Relaxed crystal structures

NaGaSe2 (Pna21), relaxed in r2SCAN:
{"group": "Pna2_1", "cell": {"a": 6.735, "b": 9.59, "c": 6.603}, "sites": [["Na", "4a", 0.0601, 0.1195, 0], ["Ga", "4a", 0.0635, 0.6262, 0.0342], ["Se", "4a", 0.0249, 0.5973, 0.3952], ["Se", "4a", 0.0921, 0.1579, 0.439]]}
